Relaxed structures: amorphous Sn68Zn23Hf9 oxide

A learned potential made each cell by melting and quenching, and DFT then relaxed it at 0 K.

A cell of the glass, with its volume free (Hf3O62Sn24Zn8), relaxed in r2SCAN+rVV10:
97
Lattice="10.7258 0 0 0 10.7258 0 0 0 10.7258" pbc="T T T"
O 9.956 3.777 0.032
O 4.776 1.525 0.129
Sn 3.028 5.07 0.056
O 9.541 6.566 0.153
O 0.953 8.457 0.219
O 8.924 0.343 0.269
Sn 7.632 6.147 0.272
O 3.606 6.945 0.251
O 6.385 7.748 0.313
Zn 8.796 2.416 0.632
Zn 5.845 3.112 0.702
Sn 2.803 8.654 0.946
O 2.269 10.633 1.085
Zn 10.504 5.097 1.235
O 4.37 4.191 1.419
Zn 5.174 0.286 1.547
O 1.695 5.208 1.559
O 7.22 2.306 1.775
O 4.57 9.178 1.837
O 2.385 2.315 1.999
O 10.239 1.738 2.151
O 7.242 6.106 2.241
Hf 6.364 8.356 2.295
Hf 8.85 10.549 2.26
O 6.815 10.382 2.375
O 8.419 8.564 2.467
Sn 1.263 0.814 2.701
O 2.377 7.611 2.652
O 0.012 9.966 3.028
Sn 3.779 3.22 3.088
O 10.569 4.487 3.227
O 4.876 1.432 3.259
Hf 1.415 5.789 3.452
O 0.076 7.263 3.624
O 2.541 10.377 3.73
Sn 6.782 2.082 3.765
O 8.558 1.087 3.905
Sn 9.846 2.738 3.921
O 5.847 7.241 3.915
O 8.001 3.729 4.037
Sn 1.431 8.755 4.004
O 5.493 3.785 4.1
Sn 6.803 5.402 4.125
Zn 9.057 7.804 4.117
O 3.028 4.752 4.18
O 0.773 1.677 4.585
Zn 4.037 0.296 4.775
O 5.374 9.637 5.028
O 8.373 6.253 5.188
O 2.977 7.608 5.206
O 3.333 2.398 5.355
O 8.627 9.355 5.363
O 0.723 5.6 5.619
Sn 5.011 7.678 5.708
O 6.794 1.517 5.804
O 5.537 5.676 5.894
O 0.636 8.53 5.862
O 9.671 3.083 5.961
Sn 3.986 4.268 6.009
Sn 9.628 5.093 6.273
Sn 6.838 10.193 6.331
O 2.789 10.566 6.324
Sn 1.723 1.587 6.441
Sn 1.839 6.905 6.732
O 6.715 8.223 6.788
Sn 9.989 9.602 6.762
Sn 8.158 2.287 7.25
O 3.029 5.454 7.214
O 7.92 4.368 7.307
O 1.282 3.216 7.446
O 8.417 0.207 7.5
O 0.369 0.365 7.451
O 4.981 3.368 7.455
Zn 8.016 7.151 7.521
O 4.247 7.911 7.624
O 9.826 6.536 7.745
O 5.404 10.564 7.72
Sn 3.514 9.811 8.042
O 1.677 8.099 8.287
Zn 5.085 1.601 8.463
Sn 6.29 4.407 8.592
O 3.128 0.976 8.691
O 9.559 2.265 8.703
O 6.839 2.381 8.803
O 9.805 9.07 8.755
O 6.873 6.444 8.926
Sn 10.013 0.364 9.328
Sn 0.555 3.406 9.298
O 4.659 5.321 9.47
Sn 0.204 7.334 9.531
Sn 4.98 7.372 9.514
O 1.171 5.488 9.551
O 3.992 9.191 9.898
O 2.497 3.329 10.031
O 0.783 1.434 10.122
O 7.087 4.316 10.503
Sn 2.768 1.449 10.637

A cell of the glass, with its volume free (Hf3O62Sn24Zn8), relaxed in r2SCAN+rVV10:
97
Lattice="10.7104 0 0 0 10.7104 0 0 0 10.7104" pbc="T T T"
O 6.98 9.247 0.061
O 10.053 3.037 0.27
O 9.29 7.861 0.281
O 7.352 2.048 0.409
O 0.588 5.568 0.495
O 3.74 9.189 0.486
O 5.44 0.494 0.743
Sn 8.321 3.871 0.979
Sn 2.499 5.026 1.165
Sn 0.357 7.394 1.196
Sn 7.416 0.119 1.294
O 1.544 0.652 1.35
Hf 7.525 7.359 1.257
Hf 5.188 2.458 1.438
Zn 10.513 1.691 1.608
O 8.593 5.723 1.612
O 2.323 7.066 1.612
O 5.44 7.077 1.644
O 6.484 3.99 1.952
O 9.308 0.199 2.064
O 4.049 4.166 2.1
Sn 3.831 8.265 2.298
O 7.577 9.088 2.58
O 9.066 2.983 2.658
O 6.569 1.363 2.937
O 3.938 1.485 2.858
O 10.326 7.786 2.947
O 1.496 4.863 3.027
Sn 5.423 5.314 3.184
Sn 2.165 0.624 3.327
O 2.449 9.34 3.306
O 5.081 9.507 3.425
Sn 9.447 9.467 3.473
O 0.719 1.969 3.564
O 3.925 6.709 3.657
O 7.091 6.707 3.707
Zn 0.006 3.855 3.758
Sn 7.746 2.619 4.162
Sn 5.073 0.713 4.408
O 6.747 4.372 4.529
Sn 6.448 8.512 4.516
O 0.354 10.061 4.515
Sn 2.594 5.458 4.609
O 4.272 4.454 4.831
O 8.581 0.953 4.948
O 8.357 8.835 5.034
Zn 10.452 1.136 5.091
O 9.236 3.858 5.061
Sn 8.272 5.622 5.145
O 3.191 0.769 5.233
Zn 1.8 8.88 5.156
O 6.229 1.978 5.542
O 1.094 4.647 5.701
O 6.041 10.134 5.745
O 9.846 6.663 5.773
O 5.466 7.413 5.818
O 2.176 7.046 5.89
Zn 5.503 4.642 6.362
O 0.772 1.236 6.634
Zn 9.331 8.449 6.619
Sn 7.391 0.585 6.699
O 2.925 9.344 6.764
Zn 1.32 3.173 6.859
O 7.303 5.545 6.889
Sn 0.591 6.227 7.145
Sn 4.031 7.665 7.115
O 9.131 10.354 7.286
Sn 2.606 0.566 7.363
O 4.158 5.739 7.584
O 2.955 2.523 7.699
O 8.201 2.09 7.811
O 0.292 8.166 7.778
O 5.5 3.614 7.965
O 10.67 2.992 8.263
O 1.727 5.054 8.342
O 8.327 7.949 8.281
Sn 10.039 1.148 8.365
O 6.256 0.556 8.508
O 9.948 5.63 8.646
Sn 7.97 5.992 8.701
O 4.909 8.273 8.82
O 1.128 0.234 8.876
Hf 3.68 4.106 8.876
Sn 6.671 2.538 9.141
O 3.597 0.145 9.17
Sn 9.787 8.908 9.338
Sn 0.385 4.222 9.719
O 7.802 4.182 9.699
Sn 5.314 9.988 9.822
O 9.37 0.062 9.949
O 4.894 2.923 10.247
O 6.853 6.561 10.23
Zn 4.964 6.903 10.234
O 3.697 5.575 10.332
O 2.171 3.524 10.488
O 0.876 8.758 10.499
Sn 2.15 10.299 10.497

A cell of the glass, with its volume free (Hf4O64Sn24Zn8), relaxed in r2SCAN+rVV10:
100
Lattice="10.7923 0 0 0 10.7923 0 0 0 10.7923" pbc="T T T"
O 7.5 6.617 0.116
O 10.426 6.972 0.241
O 10.14 0.711 0.398
Sn 5.897 7.994 0.374
O 8.302 2.65 0.52
Sn 3.818 10.63 0.496
O 2.449 5.634 0.596
Zn 7.941 0.336 0.662
Sn 8.096 4.834 0.726
Sn 2.843 3.548 0.771
Sn 0.838 8.688 0.768
O 5.874 10.376 0.87
O 8.138 9.054 0.971
Sn 10.471 2.563 1.056
O 4.095 8.551 1.112
O 9.942 4.506 1.411
O 2.002 10.231 1.493
Zn 0.57 5.759 1.559
Sn 3.678 6.655 2.009
O 5.688 6.664 1.966
O 1.456 2.915 2.072
O 4.064 0.859 2.23
O 7.021 4.287 2.236
O 1.783 7.417 2.193
O 3.916 4.332 2.329
O 7.724 0.629 2.603
O 10.553 8.848 2.602
Sn 5.821 0.067 2.959
O 9.766 2.249 2.959
Sn 8.556 8.869 2.967
Sn 7.811 2.694 3.088
O 8.19 6.866 3.186
O 6.569 8.95 3.36
Hf 2.644 0.122 3.537
O 0.208 5.823 3.526
O 5.972 2.137 3.757
O 4.089 7.269 3.906
Zn 1.372 2.914 3.996
Zn 10.015 0.612 4.101
Sn 6.159 7.023 4.098
Hf 0.929 7.687 4.055
O 1.053 1.033 4.169
Sn 4.396 3.548 4.181
O 2.227 9.185 4.431
Sn 9.284 5.722 4.534
O 4.599 10.377 4.489
O 5.627 5.077 4.576
O 8.904 9.92 4.64
O 3.431 1.801 4.688
O 8.358 3.899 4.673
O 2.49 4.232 4.79
O 10.059 7.567 5.249
O 2.004 6.873 5.598
O 7.687 6.307 5.654
Sn 3.623 8.252 5.718
O 9.398 1.429 5.759
O 5.553 7.785 6.002
O 10.488 4.816 6.055
Zn 8.026 0.083 6.181
Sn 4.561 0.96 6.191
O 5.323 3.074 6.18
Hf 6.885 4.528 6.154
Sn 1.765 5.058 6.502
Sn 9.988 2.965 6.75
O 3.45 10.124 6.705
O 6.289 0.326 6.968
Sn 10.021 8.331 7.054
O 1.028 8.938 7.201
O 1.199 3.119 7.255
O 8.065 3.324 7.292
O 3.542 5.171 7.412
O 9.119 9.99 7.619
O 3.692 1.973 7.808
O 6.129 5.266 7.828
O 3.546 7.787 7.817
Zn 5.615 7.172 7.994
Sn 4.774 3.731 8.181
O 1.19 5.851 8.382
O 9.258 7.08 8.363
Hf 2.498 9.507 8.403
O 9.882 2.155 8.638
Zn 6.191 10.447 8.829
O 1.269 0.393 8.865
Sn 2.032 2.269 8.945
Sn 9.997 0.245 9.196
Sn 7.948 2.711 9.254
Zn 10.379 5.57 9.321
Sn 2.944 6.315 9.292
O 6.008 2.848 9.445
O 6.799 8.579 9.364
O 4.226 10.226 9.38
O 7.867 0.608 9.5
O 3.352 4.07 9.624
O 8.771 4.588 9.625
O 4.811 6.686 9.922
O 2.097 8.217 10.004
O 10.334 9.235 9.976
Sn 8.757 7.955 10.121
O 0.953 3.288 10.349
O 3.127 1.708 10.671

A cell of the glass, with its volume free (Hf3O65Sn25Zn9), relaxed in r2SCAN+rVV10:
102
Lattice="10.8904 0 0 0 10.8904 0 0 0 10.8904" pbc="T T T"
O 6.951 7.615 0.125
O 1.549 1.726 0.301
Sn 6.53 5.628 0.336
Zn 6.202 0.118 0.441
Sn 8.648 3.118 0.369
O 10.226 7.032 0.442
Sn 4.306 8.237 0.496
Zn 8.559 8.813 0.532
O 3.146 9.955 0.541
O 8.526 5.289 0.67
Zn 2.432 5.847 1.246
O 9.523 1.44 1.267
O 10.52 3.876 1.27
O 0.887 8.983 1.531
O 5.555 9.485 1.542
Sn 0.533 2.173 1.924
Sn 10.149 5.696 2.024
O 3.782 7.048 2.079
O 7.8 3.173 2.246
O 6.963 0.641 2.267
O 8.555 8.81 2.426
Sn 2.442 10.206 2.364
O 3.789 1.015 2.475
O 6.42 5.907 2.451
O 1.159 5.862 2.649
O 0.826 0.342 2.846
Sn 10.503 9.405 3.047
Sn 8.574 1.485 3.133
O 1.868 3.04 3.212
Sn 5.457 10.711 3.258
O 4.844 4.266 3.596
O 8.741 5.428 3.552
O 10.217 7.376 3.558
O 3.863 9.576 3.638
O 10.287 2.485 3.723
Sn 7.013 4.239 3.707
Sn 4.759 6.43 3.688
Sn 3.714 2.586 3.792
Sn 8.087 7.356 3.771
O 1.337 8.904 4.093
O 9.322 10.708 4.067
O 6.119 7.879 4.209
Sn 1.197 6.828 4.45
O 5.19 1.512 4.561
O 7.645 2.543 4.738
O 3.218 6.922 4.848
O 6.658 10.478 5
Hf 0.83 2.861 5.138
O 1.039 4.957 5.281
O 6.612 5.405 5.306
Zn 3.053 9.04 5.252
O 2.844 2.708 5.608
O 8.347 8.026 5.638
Zn 9.754 0.174 5.862
O 0.596 1.05 6.02
Sn 6.581 1.378 6.056
Sn 6.489 8.777 6.095
O 0.411 7.229 6.302
O 4.596 9.098 6.537
O 10.687 3.417 6.806
O 2.235 9.856 6.773
O 8.408 1.152 6.959
Zn 9.748 8.073 7.075
Sn 0.535 5.422 7.226
Sn 7.193 5.445 7.239
Zn 3.477 2.626 7.429
O 6.245 7.194 7.446
O 5.293 1.56 7.526
O 9.216 5.328 7.467
O 10.155 9.952 7.455
O 7.192 3.448 7.558
O 7.236 9.769 7.724
Sn 1.056 0.201 7.829
Hf 9.196 2.873 7.948
O 2.99 6.835 7.917
Sn 3.306 8.75 8.075
O 1.875 4.279 8.214
O 2.414 1.477 8.639
O 4.547 3.958 8.64
O 10.389 1.298 8.751
O 8.751 7.776 8.779
Sn 8.893 10.742 8.945
O 0.295 6.519 8.988
Sn 6.8 8.334 9.122
Sn 5.963 2.591 9.202
O 1.731 9.578 9.193
Hf 3.288 5.437 9.313
O 7.308 5.617 9.275
O 4.814 8.844 9.475
O 7.962 1.815 9.59
O 9.699 3.9 9.648
Sn 9.337 6.004 9.632
Zn 1.452 3.06 9.789
O 7.477 10.042 10.234
O 10.027 9.632 10.339
O 5.031 1.271 10.374
Zn 3.154 0.823 10.465
Sn 0.724 8.355 10.468
O 4.757 6.227 10.58
O 2.482 7.325 10.655
O 2.395 4.502 10.829
O 6.59 3.619 10.874

A cell of the glass, with its volume free (Hf3O64Sn25Zn8), relaxed in r2SCAN+rVV10:
100
Lattice="10.8249 0 0 0 10.8249 0 0 0 10.8249" pbc="T T T"
Sn 7.813 0.792 0.06
O 0.173 10.581 0.121
Sn 3.496 4.53 0.154
O 6.649 2.375 0.436
Zn 9.437 3.778 0.366
Sn 0.257 6.423 0.403
Sn 8.209 8.63 0.557
O 2.345 3.046 0.726
Sn 1.881 9.743 0.839
O 1.776 7.727 0.888
O 6.694 10.143 0.866
Sn 6.602 5.847 1.056
O 3.88 9.339 1.211
O 0.113 4.632 1.409
Zn 3.661 7.392 1.381
O 0.458 1.776 1.577
O 5.215 4.2 1.612
O 7.873 4.408 1.714
O 9.286 9.575 1.993
O 8.334 1.383 2.148
O 7.793 7.297 2.135
O 2.684 5.357 2.163
Sn 5.206 10.337 2.218
O 5.216 6.712 2.434
O 10.601 6.996 2.445
Hf 6.95 2.821 2.54
Hf 1.208 3.417 2.505
Sn 10.139 0.573 2.723
O 5.33 1.424 2.66
O 1.12 10.2 2.757
Sn 4.393 4.89 3.323
O 2.836 7.954 3.442
O 2.99 3.112 3.546
Sn 1.426 6.553 3.561
Sn 9.667 8.414 3.606
O 6.298 9.446 3.575
O 10.702 2.29 3.874
Sn 6.56 7.49 3.865
O 3.708 10.616 4.039
O 0.739 4.762 4.211
O 5.44 3.384 4.319
O 6.335 5.565 4.302
Sn 4.23 1.729 4.429
O 7.935 3.075 4.436
O 9.609 10.345 4.37
Sn 2.046 9.484 4.509
O 0.505 8.06 4.728
O 3.282 5.668 4.79
O 8.291 7.764 4.894
Sn 9.745 3.191 5.382
O 5.318 7.854 5.449
O 5.711 0.867 5.491
Zn 2.108 4.057 5.462
Zn 5.552 9.767 5.463
O 1.249 0.088 5.757
Sn 6.774 4.295 5.757
O 3.26 2.476 6.08
Zn 10.13 10.662 6.177
O 8.696 4.737 6.293
O 2.71 8.372 6.288
Sn 3.961 6.713 6.385
O 9.003 1.548 6.638
O 0.582 3.108 6.599
Zn 8.23 8.404 6.821
O 6.982 9.869 6.87
Sn 7.016 1.005 6.989
Sn 1.902 1.37 7.181
O 6.131 2.951 7.177
O 2.793 5.121 7.216
O 5.469 5.483 7.156
O 9.893 9.219 7.405
O 3.504 0.159 7.577
Zn 4.084 3.526 7.612
O 10.79 5.881 7.776
O 7.674 6.938 8.004
Sn 2.991 9.211 8.101
O 4.405 7.769 8.205
Sn 1.258 4.528 8.407
Sn 8.98 5.462 8.386
O 0.395 0.724 8.482
Zn 9.681 2.166 8.517
O 2.339 2.701 8.63
O 8.316 3.586 8.616
O 6.882 1.206 8.984
Sn 5.879 6.643 8.988
O 1.544 8.823 9.292
Sn 10.467 9.607 9.252
Sn 6.498 3.171 9.403
O 0.099 3.388 9.522
O 4.572 3.649 9.485
O 6.791 5.107 9.944
O 8.519 10.001 9.876
O 1.87 5.51 10.088
Hf 1.092 1.703 10.434
O 9.413 5.574 10.357
O 9.41 1.877 10.499
O 9.986 8.012 10.497
O 2.626 0.423 10.578
O 6.713 7.546 10.621
O 4.546 6.24 10.698

A cell of the glass, with its volume free (Hf3O65Sn25Zn9), relaxed in r2SCAN+rVV10:
102
Lattice="10.9216 0 0 0 10.9216 0 0 0 10.9216" pbc="T T T"
O 9.872 1.164 0.278
Sn 7.446 4.965 0.323
Sn 6.122 8.046 0.311
Sn 2.125 7.942 0.384
O 4.131 7.153 0.488
O 9.189 3.747 0.597
O 7.139 0.545 0.811
O 4.528 1.713 0.835
O 0.876 3.319 1.051
Sn 0.057 5.234 1.119
O 1.924 6.032 1.085
O 0.495 9.111 1.084
O 6.714 6.451 1.342
O 1.774 0.739 1.351
Sn 8.307 2.002 1.415
Sn 2.791 2.66 1.411
O 6.777 3.371 1.398
O 9.934 6.826 1.501
Sn 5.34 0.073 1.678
O 3.941 4.505 1.988
O 5.811 9.03 2.242
O 2.696 8.365 2.329
Hf 3.746 6.445 2.531
O 8.558 9.516 2.487
Hf 10.133 8.48 2.597
Zn 5.709 4.152 2.847
Sn 2.078 10.241 2.814
O 3.876 0.1 3.086
O 10.852 4.801 3.127
O 6.471 0.576 3.317
O 8.791 2.299 3.341
O 2.534 2.655 3.381
O 0.168 10.282 3.394
O 7.673 4.792 3.61
O 5.293 6.228 3.688
Sn 7.066 9.536 3.764
O 2.299 6.123 3.906
Sn 1.672 4.224 4.154
Sn 9.386 4.143 4.417
O 10.658 7.684 4.415
O 5.739 3.075 4.503
O 7.849 7.831 4.542
Sn 7.356 1.702 4.697
O 2.279 9.626 4.828
Sn 6.885 6.107 4.885
Zn 1.698 7.712 4.919
O 0.168 3.277 5.078
Zn 4.006 10.535 5.072
O 8.136 10.737 5.207
O 5.663 9.606 5.328
Zn 0.464 10.553 5.26
O 3.04 4.33 5.749
O 8.845 5.735 5.778
O 8.514 2.852 5.926
Sn 4.514 2.914 6.045
Sn 9.411 7.712 6.022
O 3.446 1.241 6.1
O 5.675 5.839 6.375
O 6.309 1.446 6.505
O 10.7 9.251 6.592
O 0.408 0.903 6.758
O 1.838 7.114 6.775
Sn 6.908 10.25 6.81
Zn 0.021 2.883 6.938
O 0.194 4.902 7.181
O 7.941 8.558 7.165
Sn 2.171 5.195 7.469
Hf 2.192 1.2 7.754
Sn 7.668 2.498 7.829
O 2.014 3.142 7.805
Zn 10 10.763 7.787
O 5.146 3.457 7.858
O 2.491 9.926 7.855
O 9.97 7.197 7.988
O 8.236 0.439 8.052
O 7.654 4.538 8.073
Sn 0.95 8.412 8.101
Sn 5.735 5.507 8.305
O 5.797 10.073 8.416
O 9.655 2.941 8.533
Sn 9.622 5.24 8.49
O 3.689 5.677 8.627
O 3.846 1.122 9.015
Zn 8.133 7.861 9.032
Sn 4.008 10.063 9.223
O 6.127 7.219 9.267
O 10.773 9.747 9.254
O 1.03 1.352 9.546
O 6.783 1.985 9.563
O 1.558 7.241 9.552
Sn 4.915 2.642 9.886
Zn 7.273 10.805 9.877
O 0.127 4.798 9.959
O 8.565 6.053 9.997
O 5.708 4.579 10.178
Sn 10.76 2.802 10.284
O 3.162 3.469 10.471
O 7.741 9.013 10.497
O 2.469 9.759 10.502
Zn 3.573 5.368 10.605
Sn 0.597 10.761 10.834
O 5.062 9.83 10.904
